Relaxed crystal structures

LiMgAgSn (F-43m), relaxed in PBEsol:
{"group": "F-43m", "cell": {"a": 6.646}, "sites": [["Sn", "4a", 0, 0, 0], ["Mg", "4b", 0.5, 0.5, 0.5], ["Ag", "4c", 0.25, 0.25, 0.25], ["Li", "4d", 0.75, 0.75, 0.75]]}
